Relaxed structures from a DFT study of the CsCl-type RhAl(110) / 7 atomic planes of N-terminated rock-salt TaN(111) / CsCl-type RhAl(110) junction

They can include metastable forms and reference structures, such as a clean host or a free molecule. Learned potentials proposed many of the starting structures, and made any amorphous part.

The stack (Al80N48Rh80Ta36), relaxed in r2SCAN under constraints:
244
Lattice="6.044 0 0 0 16.6176 0 0 0 41" pbc="T T F"
Al 1.511 0 6.5
Al 4.533 0 6.5
Rh 0 2.077 6.5
Rh 3.022 2.077 6.5
Al 1.511 4.154 6.5
Al 4.533 4.154 6.5
Rh 0 6.232 6.5
Rh 3.022 6.232 6.5
Al 1.511 8.309 6.5
Al 4.533 8.309 6.5
Rh 0 10.386 6.5
Rh 3.022 10.386 6.5
Al 1.511 12.463 6.5
Al 4.533 12.463 6.5
Rh 0 14.54 6.5
Rh 3.022 14.54 6.5
Rh 0 0 8.604
Rh 3.022 0 8.604
Al 1.511 2.077 8.604
Al 4.533 2.077 8.604
Rh 0 4.154 8.604
Rh 3.022 4.154 8.604
Al 1.511 6.232 8.604
Al 4.533 6.232 8.604
Rh 0 8.309 8.604
Rh 3.022 8.309 8.604
Al 1.511 10.386 8.604
Al 4.533 10.386 8.604
Rh 0 12.463 8.604
Rh 3.022 12.463 8.604
Al 1.511 14.54 8.604
Al 4.533 14.54 8.604
Rh 0.023 2.069 10.697
Rh 3.045 2.07 10.697
Al 1.497 4.154 10.706
Al 4.519 4.154 10.706
Rh 2.988 6.235 10.693
Rh 6.011 6.234 10.693
Al 1.474 8.303 10.713
Al 4.497 8.303 10.716
Rh 2.999 10.379 10.696
Rh 6.02 10.38 10.697
Al 1.525 12.465 10.706
Al 4.548 12.465 10.705
Rh 0.035 14.546 10.695
Rh 3.056 14.545 10.694
Al 1.548 16.612 10.717
Al 4.569 16.612 10.719
Al 1.588 2.06 12.804
Al 4.609 2.06 12.805
Rh 2.984 4.158 12.783
Rh 6.008 4.154 12.781
Al 1.416 6.234 12.819
Al 4.439 6.23 12.811
Rh 2.94 8.291 12.806
Rh 5.966 8.29 12.806
Al 1.433 10.371 12.799
Al 4.457 10.37 12.803
Rh 0.04 12.472 12.784
Rh 3.061 12.468 12.779
Al 1.606 14.547 12.825
Al 4.628 14.544 12.816
Rh 0.081 16.602 12.811
Rh 3.1 16.602 12.809
Rh 3.217 2.048 14.797
Rh 0.211 2.056 14.801
Rh 2.809 10.366 14.791
Rh 5.852 10.36 14.79
Rh 2.809 6.211 14.872
Rh 5.813 6.208 14.856
Rh 0.214 14.525 14.882
Rh 3.253 14.524 14.859
Al 4.751 0.03 15.022
Al 4.435 4.146 14.954
Al 1.411 4.166 14.962
Al 4.319 8.337 15
Al 1.615 12.482 14.951
Al 4.631 12.457 14.954
Al 1.733 0.013 15.068
Al 1.291 8.319 15.051
N 2.28 11.55 16.646
N 0.745 3.228 16.666
N 3.766 3.213 16.664
N 5.278 11.524 16.656
N 5.111 0.282 16.948
N 2.292 5.776 16.909
N 5.375 5.781 16.929
N 3.946 8.595 16.914
N 0.717 14.096 16.929
N 3.672 14.11 16.936
N 2.088 0.209 16.992
N 0.932 8.51 16.968
Ta 3.814 6.78 17.645
Ta 0.626 1.476 17.722
Ta 3.625 1.478 17.726
Ta 2.381 9.787 17.676
Ta 5.44 9.774 17.706
Ta 5.233 15.082 17.677
Ta 0.786 6.74 17.91
Ta 2.217 15.062 17.922
Ta 2.284 3.948 18.015
Ta 5.309 3.93 18.013
Ta 0.729 12.238 18.006
Ta 3.742 12.253 18.012
N 3.812 5.033 19.065
N 5.244 13.333 19.075
N 2.135 1.839 19.239
N 5.145 1.843 19.218
N 0.76 4.994 19.237
N 5.355 7.601 19.235
N 0.892 10.146 19.206
N 3.899 10.147 19.184
N 2.239 13.298 19.23
N 2.372 7.537 19.254
N 0.639 15.861 19.289
N 3.704 15.879 19.279
Ta 0.63 3.029 20.271
Ta 3.66 3.091 20.312
Ta 2.384 11.339 20.264
Ta 5.408 11.354 20.271
Ta 2.37 5.701 20.463
Ta 5.175 5.777 20.456
Ta 0.637 14.002 20.475
Ta 3.861 14.028 20.501
Ta 5.172 0.068 20.629
Ta 0.865 8.441 20.643
Ta 3.881 8.385 20.606
Ta 2.166 0.139 20.684
N 3.813 12.131 21.636
N 0.591 1.331 21.68
N 3.676 1.323 21.729
N 2.189 3.86 21.688
N 5.171 3.95 21.655
N 0.739 6.483 21.683
N 2.392 9.618 21.705
N 5.408 9.619 21.679
N 0.899 12.13 21.656
N 2.253 14.748 21.724
N 5.337 14.908 21.817
N 3.731 6.443 21.854
Ta 5.254 7.544 22.895
Ta 2.233 7.56 22.894
Ta 5.299 13.063 22.872
Ta 3.769 15.767 22.942
Ta 0.717 4.743 23.006
Ta 0.821 15.902 22.962
Ta 2.101 1.712 23.188
Ta 5.176 1.678 23.24
Ta 0.868 10.046 23.196
Ta 3.923 10.04 23.192
Ta 2.262 13.026 23.177
Ta 3.734 4.697 23.286
N 0.565 2.97 23.939
N 5.45 11.286 23.932
N 3.619 2.881 24
N 2.171 5.706 23.984
N 5.259 5.711 24.006
N 2.431 11.216 23.982
N 3.846 13.93 23.989
N 0.78 14.001 23.986
N 0.754 8.275 24.236
N 3.775 8.29 24.242
N 2.322 16.565 24.293
N 5.259 16.552 24.269
Al 5.817 11.484 25.832
Al 3.238 3.141 25.911
Al 0.221 3.162 25.861
Al 0.1 7.321 25.949
Al 2.802 11.461 25.89
Rh 4.746 5.275 26.04
Al 3.117 7.342 25.959
Rh 1.291 13.574 26.046
Al 2.934 15.638 25.991
Al 5.923 15.6 25.952
Rh 1.707 1.117 26.117
Rh 4.751 1.119 26.134
Rh 1.741 5.275 26.056
Rh 1.296 9.428 26.112
Rh 4.335 9.435 26.117
Rh 4.291 13.579 26.084
Al 0.079 1.111 28.119
Al 3.099 1.113 28.113
Rh 1.589 3.191 28.106
Rh 4.614 3.194 28.112
Al 0.094 5.249 28.096
Al 3.115 5.253 28.102
Rh 1.545 7.328 28.135
Rh 4.57 7.324 28.133
Al 2.944 9.422 28.109
Al 5.966 9.423 28.11
Rh 1.431 11.495 28.109
Rh 4.456 11.494 28.112
Al 2.921 13.554 28.109
Al 5.949 13.551 28.093
Rh 1.471 15.633 28.137
Rh 4.497 15.632 28.149
Rh 1.535 1.104 30.222
Rh 4.555 1.105 30.223
Al 0.036 3.18 30.203
Al 3.057 3.18 30.2
Rh 1.543 5.247 30.223
Rh 4.566 5.248 30.225
Al 0.013 7.327 30.21
Al 3.035 7.327 30.21
Rh 1.487 9.41 30.221
Rh 4.509 9.409 30.222
Al 2.986 11.485 30.198
Al 6.006 11.485 30.2
Rh 1.475 13.554 30.226
Rh 4.499 13.553 30.226
Al 3.006 15.635 30.213
Al 6.03 15.635 30.214
Al 3.021 1.095 32.314
Al 6.043 1.095 32.314
Rh 1.51 3.172 32.314
Rh 4.532 3.172 32.314
Al 3.021 5.25 32.314
Al 6.043 5.25 32.314
Rh 1.51 7.327 32.314
Rh 4.532 7.327 32.314
Al 3.021 9.404 32.314
Al 6.043 9.404 32.314
Rh 1.51 11.481 32.314
Rh 4.532 11.481 32.314
Al 3.021 13.558 32.314
Al 6.043 13.558 32.314
Rh 1.51 15.636 32.314
Rh 4.532 15.636 32.314
Rh 1.51 1.095 34.418
Rh 4.532 1.095 34.418
Al 3.021 3.172 34.418
Al 6.043 3.172 34.418
Rh 1.51 5.25 34.418
Rh 4.532 5.25 34.418
Al 3.021 7.327 34.418
Al 6.043 7.327 34.418
Rh 1.51 9.404 34.418
Rh 4.532 9.404 34.418
Al 3.021 11.481 34.418
Al 6.043 11.481 34.418
Rh 1.51 13.558 34.418
Rh 4.532 13.558 34.418
Al 3.021 15.636 34.418
Al 6.043 15.636 34.418

The stack (Al80N48Rh80Ta36), relaxed in r2SCAN under constraints:
244
Lattice="6.044 0 0 0 16.6176 0 0 0 41" pbc="T T F"
Al 1.511 0 6.5
Al 4.533 0 6.5
Rh 0 2.077 6.5
Rh 3.022 2.077 6.5
Al 1.511 4.154 6.5
Al 4.533 4.154 6.5
Rh 0 6.232 6.5
Rh 3.022 6.232 6.5
Al 1.511 8.309 6.5
Al 4.533 8.309 6.5
Rh 0 10.386 6.5
Rh 3.022 10.386 6.5
Al 1.511 12.463 6.5
Al 4.533 12.463 6.5
Rh 0 14.54 6.5
Rh 3.022 14.54 6.5
Rh 0 0 8.604
Rh 3.022 0 8.604
Al 1.511 2.077 8.604
Al 4.533 2.077 8.604
Rh 0 4.154 8.604
Rh 3.022 4.154 8.604
Al 1.511 6.232 8.604
Al 4.533 6.232 8.604
Rh 0 8.309 8.604
Rh 3.022 8.309 8.604
Al 1.511 10.386 8.604
Al 4.533 10.386 8.604
Rh 0 12.463 8.604
Rh 3.022 12.463 8.604
Al 1.511 14.54 8.604
Al 4.533 14.54 8.604
Rh 0.025 2.07 10.696
Rh 3.047 2.07 10.696
Al 1.497 4.155 10.707
Al 4.519 4.155 10.706
Rh 2.987 6.235 10.693
Rh 6.01 6.235 10.694
Al 1.472 8.303 10.715
Al 4.495 8.303 10.717
Rh 2.997 10.379 10.697
Rh 6.019 10.379 10.697
Al 1.525 12.464 10.707
Al 4.547 12.464 10.706
Rh 0.036 14.544 10.694
Rh 3.057 14.544 10.694
Al 1.55 16.611 10.715
Al 4.571 16.611 10.717
Al 1.594 2.061 12.8
Al 4.615 2.06 12.802
Rh 2.984 4.16 12.785
Rh 6.006 4.155 12.782
Al 1.413 6.234 12.822
Al 4.436 6.231 12.814
Rh 2.935 8.29 12.808
Rh 5.96 8.29 12.807
Al 1.428 10.369 12.801
Al 4.45 10.368 12.803
Rh 0.039 12.469 12.785
Rh 3.06 12.465 12.783
Al 1.609 14.544 12.823
Al 4.63 14.542 12.816
Rh 0.086 16.601 12.808
Rh 3.105 16.6 12.807
Rh 3.232 2.047 14.792
Rh 0.226 2.051 14.796
Rh 2.796 10.36 14.795
Rh 5.834 10.355 14.791
Rh 2.802 6.211 14.878
Rh 5.809 6.212 14.861
Rh 0.219 14.52 14.877
Rh 3.256 14.521 14.861
Al 4.763 0.025 15.013
Al 1.408 4.17 14.956
Al 4.434 4.152 14.957
Al 4.303 8.335 15.013
Al 1.613 12.478 14.957
Al 4.632 12.461 14.958
Al 1.748 0.009 15.059
Al 1.274 8.319 15.059
N 0.769 3.241 16.659
N 3.805 3.224 16.666
N 2.25 11.549 16.66
N 5.259 11.536 16.666
N 5.175 0.288 16.934
N 2.322 5.804 16.931
N 5.407 5.799 16.941
N 3.892 8.599 16.934
N 0.696 14.115 16.932
N 3.656 14.108 16.943
N 2.151 0.211 16.982
N 0.87 8.523 16.98
Ta 0.704 1.495 17.698
Ta 3.692 1.486 17.706
Ta 3.867 6.787 17.679
Ta 2.318 9.802 17.703
Ta 5.374 9.796 17.707
Ta 5.193 15.096 17.683
Ta 0.844 6.758 17.92
Ta 2.171 15.065 17.919
Ta 2.301 3.948 18.023
Ta 5.332 3.953 18.034
Ta 0.717 12.258 18.023
Ta 3.729 12.261 18.031
N 3.81 5.04 19.087
N 5.25 13.35 19.084
N 2.234 1.86 19.211
N 5.254 1.862 19.177
N 0.805 5.007 19.248
N 0.787 10.169 19.217
N 3.816 10.174 19.182
N 2.215 13.313 19.247
N 2.327 7.579 19.279
N 5.305 7.583 19.271
N 0.697 15.874 19.289
N 3.763 15.889 19.279
Ta 0.752 3.042 20.278
Ta 3.787 3.065 20.28
Ta 2.274 11.35 20.281
Ta 5.281 11.38 20.285
Ta 2.425 5.741 20.518
Ta 5.227 5.747 20.488
Ta 0.596 14.029 20.519
Ta 3.834 14.05 20.485
Ta 5.294 0.113 20.612
Ta 3.79 8.411 20.603
Ta 2.265 0.161 20.677
Ta 0.76 8.469 20.679
N 5.378 3.879 21.645
N 0.765 1.333 21.735
N 3.842 1.359 21.671
N 2.238 3.839 21.665
N 0.793 6.47 21.729
N 2.271 9.626 21.735
N 5.219 9.667 21.667
N 0.789 12.128 21.678
N 3.686 12.187 21.652
N 2.223 14.778 21.729
N 3.868 6.679 21.825
N 5.203 14.982 21.812
Ta 3.82 4.813 22.848
Ta 2.286 7.529 22.945
Ta 5.247 13.121 22.856
Ta 0.733 15.853 22.938
Ta 5.412 7.652 22.959
Ta 3.66 15.949 22.953
Ta 2.372 1.799 23.182
Ta 5.331 1.764 23.23
Ta 0.803 4.759 23.214
Ta 0.65 10.109 23.171
Ta 3.743 10.071 23.234
Ta 2.216 13.058 23.222
N 3.902 3.038 23.939
N 5.166 11.347 23.94
N 0.85 2.949 24.007
N 2.359 5.693 23.997
N 5.333 5.745 23.972
N 2.178 11.249 24.013
N 0.665 14.009 23.992
N 3.732 14.052 23.971
N 2.172 0.025 24.293
N 5.264 0.015 24.255
N 0.865 8.335 24.294
N 3.802 8.32 24.254
Al 4.291 3.248 25.836
Al 4.779 11.554 25.838
Al 1.276 3.214 25.904
Al 4.419 7.36 25.945
Al 1.748 11.519 25.906
Al 4.651 15.669 25.946
Rh 5.823 5.336 26.043
Al 1.434 7.397 25.996
Rh 3.247 13.646 26.041
Al 1.593 15.705 25.993
Rh 2.805 1.188 26.112
Rh 5.802 1.193 26.129
Rh 2.779 5.336 26.086
Rh 0.219 9.495 26.114
Rh 3.266 9.501 26.132
Rh 0.248 13.645 26.082
Al 1.428 1.181 28.112
Al 4.447 1.18 28.12
Rh 2.941 3.251 28.113
Rh 5.96 3.256 28.118
Al 1.409 5.314 28.112
Al 4.44 5.31 28.095
Rh 2.992 7.392 28.15
Rh 6.009 7.392 28.138
Al 1.598 9.49 28.112
Al 4.623 9.489 28.119
Rh 0.084 11.562 28.112
Rh 3.11 11.567 28.118
Al 1.616 13.624 28.111
Al 4.63 13.62 28.094
Rh 0.033 15.701 28.148
Rh 3.06 15.702 28.136
Rh 2.997 1.168 30.227
Rh 6.02 1.169 30.228
Al 1.475 3.244 30.202
Al 4.495 3.244 30.205
Rh 2.99 5.312 30.229
Rh 6.01 5.313 30.231
Al 1.499 7.393 30.215
Al 4.523 7.393 30.217
Rh 0.028 9.478 30.227
Rh 3.049 9.479 30.227
Al 1.551 11.554 30.202
Al 4.575 11.553 30.205
Rh 0.035 13.621 30.229
Rh 3.059 13.623 30.23
Al 1.526 15.702 30.215
Al 4.546 15.702 30.216
Al 1.513 1.162 32.319
Al 4.535 1.162 32.319
Rh 0.002 3.239 32.319
Rh 3.024 3.239 32.319
Al 1.513 5.316 32.319
Al 4.535 5.316 32.319
Rh 0.002 7.394 32.319
Rh 3.024 7.394 32.319
Al 1.513 9.471 32.319
Al 4.535 9.471 32.319
Rh 0.002 11.548 32.319
Rh 3.024 11.548 32.319
Al 1.513 13.625 32.319
Al 4.535 13.625 32.319
Rh 0.002 15.702 32.319
Rh 3.024 15.702 32.319
Rh 0.002 1.162 34.422
Rh 3.024 1.162 34.422
Al 1.513 3.239 34.422
Al 4.535 3.239 34.422
Rh 0.002 5.316 34.422
Rh 3.024 5.316 34.422
Al 1.513 7.394 34.422
Al 4.535 7.394 34.422
Rh 0.002 9.471 34.422
Rh 3.024 9.471 34.422
Al 1.513 11.548 34.422
Al 4.535 11.548 34.422
Rh 0.002 13.625 34.422
Rh 3.024 13.625 34.422
Al 1.513 15.702 34.422
Al 4.535 15.702 34.422

The stack (Al80N48Rh80Ta36), relaxed in r2SCAN under constraints:
244
Lattice="6.044 0 0 0 16.6176 0 0 0 41" pbc="T T F"
Al 1.511 0 6.5
Al 4.533 0 6.5
Rh 0 2.077 6.5
Rh 3.022 2.077 6.5
Al 1.511 4.154 6.5
Al 4.533 4.154 6.5
Rh 0 6.232 6.5
Rh 3.022 6.232 6.5
Al 1.511 8.309 6.5
Al 4.533 8.309 6.5
Rh 0 10.386 6.5
Rh 3.022 10.386 6.5
Al 1.511 12.463 6.5
Al 4.533 12.463 6.5
Rh 0 14.54 6.5
Rh 3.022 14.54 6.5
Rh 0 0 8.604
Rh 3.022 0 8.604
Al 1.511 2.077 8.604
Al 4.533 2.077 8.604
Rh 0 4.154 8.604
Rh 3.022 4.154 8.604
Al 1.511 6.232 8.604
Al 4.533 6.232 8.604
Rh 0 8.309 8.604
Rh 3.022 8.309 8.604
Al 1.511 10.386 8.604
Al 4.533 10.386 8.604
Rh 0 12.463 8.604
Rh 3.022 12.463 8.604
Al 1.511 14.54 8.604
Al 4.533 14.54 8.604
Rh 3 2.068 10.695
Rh 6.022 2.068 10.695
Al 1.524 4.153 10.708
Al 4.547 4.153 10.709
Rh 0.033 6.235 10.696
Rh 3.055 6.235 10.697
Al 1.546 8.3 10.716
Al 4.569 8.3 10.715
Rh 0.023 10.377 10.693
Rh 3.045 10.376 10.692
Al 1.496 12.467 10.703
Al 4.519 12.467 10.7
Rh 2.99 14.546 10.695
Rh 6.01 14.546 10.694
Al 1.477 16.612 10.721
Al 4.497 16.612 10.717
Al 1.438 2.059 12.804
Al 4.459 2.058 12.803
Rh 0.037 4.15 12.779
Rh 3.056 4.149 12.782
Al 1.601 6.225 12.823
Al 4.623 6.225 12.823
Rh 0.077 8.294 12.811
Rh 3.101 8.292 12.813
Al 1.589 10.37 12.787
Al 4.603 10.373 12.788
Rh 2.988 12.463 12.772
Rh 6.003 12.466 12.775
Al 1.415 14.545 12.814
Al 4.442 14.548 12.829
Rh 2.949 16.602 12.811
Rh 5.966 16.603 12.809
Rh 2.834 2.047 14.799
Rh 5.841 2.05 14.797
Rh 0.19 10.378 14.785
Rh 3.219 10.376 14.794
Rh 0.205 6.184 14.86
Rh 3.227 6.189 14.86
Al 1.413 12.491 14.909
Rh 2.793 14.522 14.851
Rh 5.832 14.525 14.886
Al 1.302 0.018 15.016
Al 1.611 4.145 14.98
Al 4.63 4.152 14.97
Al 1.719 8.312 15.009
Al 4.742 8.314 15.023
Al 4.417 12.509 14.966
Al 4.312 16.611 15.107
N 0.768 11.63 16.609
N 2.26 3.224 16.684
N 5.284 3.24 16.678
N 3.785 11.609 16.667
N 0.928 0.253 16.928
N 0.671 5.79 16.943
N 3.667 5.772 16.947
N 2.064 8.484 16.936
N 3.976 0.158 17.011
N 5.09 8.481 16.956
N 2.445 14.137 16.97
N 5.351 14.147 16.965
Ta 0.593 9.795 17.45
Ta 3.629 9.807 17.518
Ta 2.434 1.447 17.631
Ta 5.424 1.464 17.624
Ta 0.873 15.053 17.708
Ta 5.2 6.707 17.824
Ta 2.176 6.745 17.856
Ta 2.255 12.317 18.014
Ta 5.369 12.347 18.032
Ta 3.74 3.949 18.07
Ta 0.711 3.962 18.08
Ta 3.874 15.042 18.175
N 2.091 10.207 18.946
N 5.215 10.254 18.987
N 3.915 1.847 19.142
N 0.882 1.858 19.115
N 2.294 15.949 19.189
N 2.206 5.034 19.284
N 5.221 5.048 19.278
N 0.649 7.497 19.325
N 3.693 7.485 19.289
N 3.815 13.131 19.344
N 0.856 13.394 19.309
N 5.472 15.87 19.352
Ta 2.373 3 20.23
Ta 5.395 3.004 20.237
Ta 3.635 11.153 20.31
Ta 0.685 11.335 20.251
Ta 2.248 8.663 20.372
Ta 5.133 8.677 20.377
Ta 0.937 0.088 20.543
Ta 3.822 0.103 20.547
Ta 2.435 14.23 20.61
Ta 0.675 5.761 20.682
Ta 3.696 5.765 20.69
Ta 5.385 14.048 20.668
N 2.376 1.281 21.63
N 5.421 1.268 21.594
N 0.849 3.718 21.641
N 3.864 3.732 21.635
N 0.598 9.514 21.567
N 5.214 11.989 21.61
N 2.255 12.251 21.575
N 3.776 9.433 21.731
N 2.155 6.919 21.777
N 5.188 6.908 21.804
N 0.855 15.129 21.932
N 3.979 15.177 21.973
Ta 2.196 10.341 22.744
Ta 2.33 4.816 22.849
Ta 5.36 4.803 22.838
Ta 0.702 13.036 22.887
Ta 3.814 13.066 22.905
Ta 3.894 2.02 23.062
Ta 0.87 2.059 23.095
Ta 5.197 10.33 23.211
Ta 0.646 7.301 23.295
Ta 3.636 7.318 23.287
Ta 2.441 15.576 23.4
Ta 5.477 15.588 23.469
N 2.094 8.607 23.909
N 3.625 11.246 23.949
N 0.98 0.285 23.963
N 4.006 0.281 23.983
N 2.403 2.994 23.972
N 5.399 2.976 23.976
N 5.142 8.512 23.992
N 0.719 11.236 23.954
N 0.786 5.525 24.241
N 3.81 5.541 24.235
N 2.285 13.775 24.252
N 5.302 13.752 24.31
Al 1.758 8.772 25.812
Al 1.328 0.451 25.896
Al 4.352 0.454 25.91
Al 1.44 4.614 25.949
Al 4.459 4.62 25.939
Al 4.768 8.747 25.903
Rh 0.238 10.858 26.033
Al 1.653 12.874 25.953
Al 4.657 12.892 26.01
Rh 2.843 2.577 26.06
Rh 5.865 2.581 26.059
Rh 0.229 6.715 26.122
Rh 3.236 6.718 26.12
Rh 3.277 10.861 26.068
Rh 2.851 15.007 26.125
Rh 5.88 15.005 26.134
Rh 2.969 0.474 28.107
Rh 5.993 0.472 28.108
Al 1.447 2.541 28.096
Al 4.47 2.54 28.096
Rh 3.014 4.617 28.138
Rh 6.033 4.616 28.14
Al 1.611 6.708 28.116
Al 4.632 6.707 28.115
Rh 0.104 8.78 28.11
Rh 3.121 8.781 28.108
Al 1.628 10.836 28.09
Al 4.655 10.838 28.105
Rh 0.067 12.918 28.144
Rh 3.082 12.92 28.147
Al 1.467 15.01 28.131
Al 4.481 15.013 28.132
Al 1.502 0.466 30.204
Al 4.524 0.466 30.204
Rh 3.015 2.531 30.222
Rh 6.037 2.53 30.223
Al 1.523 4.613 30.211
Al 4.546 4.613 30.212
Rh 0.048 6.697 30.224
Rh 3.07 6.697 30.224
Al 1.573 8.771 30.202
Al 4.593 8.771 30.198
Rh 0.06 10.837 30.226
Rh 3.08 10.838 30.224
Al 1.551 12.916 30.219
Al 4.574 12.917 30.216
Rh 0.003 15.006 30.226
Rh 3.025 15.008 30.227
Rh 0.026 0.457 32.316
Rh 3.048 0.457 32.316
Al 1.537 2.534 32.316
Al 4.559 2.534 32.316
Rh 0.026 4.612 32.316
Rh 3.048 4.612 32.316
Al 1.537 6.689 32.316
Al 4.559 6.689 32.316
Rh 0.026 8.766 32.316
Rh 3.048 8.766 32.316
Al 1.537 10.843 32.316
Al 4.559 10.843 32.316
Rh 0.026 12.92 32.316
Rh 3.048 12.92 32.316
Al 1.537 14.998 32.316
Al 4.559 14.998 32.316
Al 1.537 0.457 34.419
Al 4.559 0.457 34.419
Rh 0.026 2.534 34.419
Rh 3.048 2.534 34.419
Al 1.537 4.612 34.419
Al 4.559 4.612 34.419
Rh 0.026 6.689 34.419
Rh 3.048 6.689 34.419
Al 1.537 8.766 34.419
Al 4.559 8.766 34.419
Rh 0.026 10.843 34.419
Rh 3.048 10.843 34.419
Al 1.537 12.92 34.419
Al 4.559 12.92 34.419
Rh 0.026 14.998 34.419
Rh 3.048 14.998 34.419
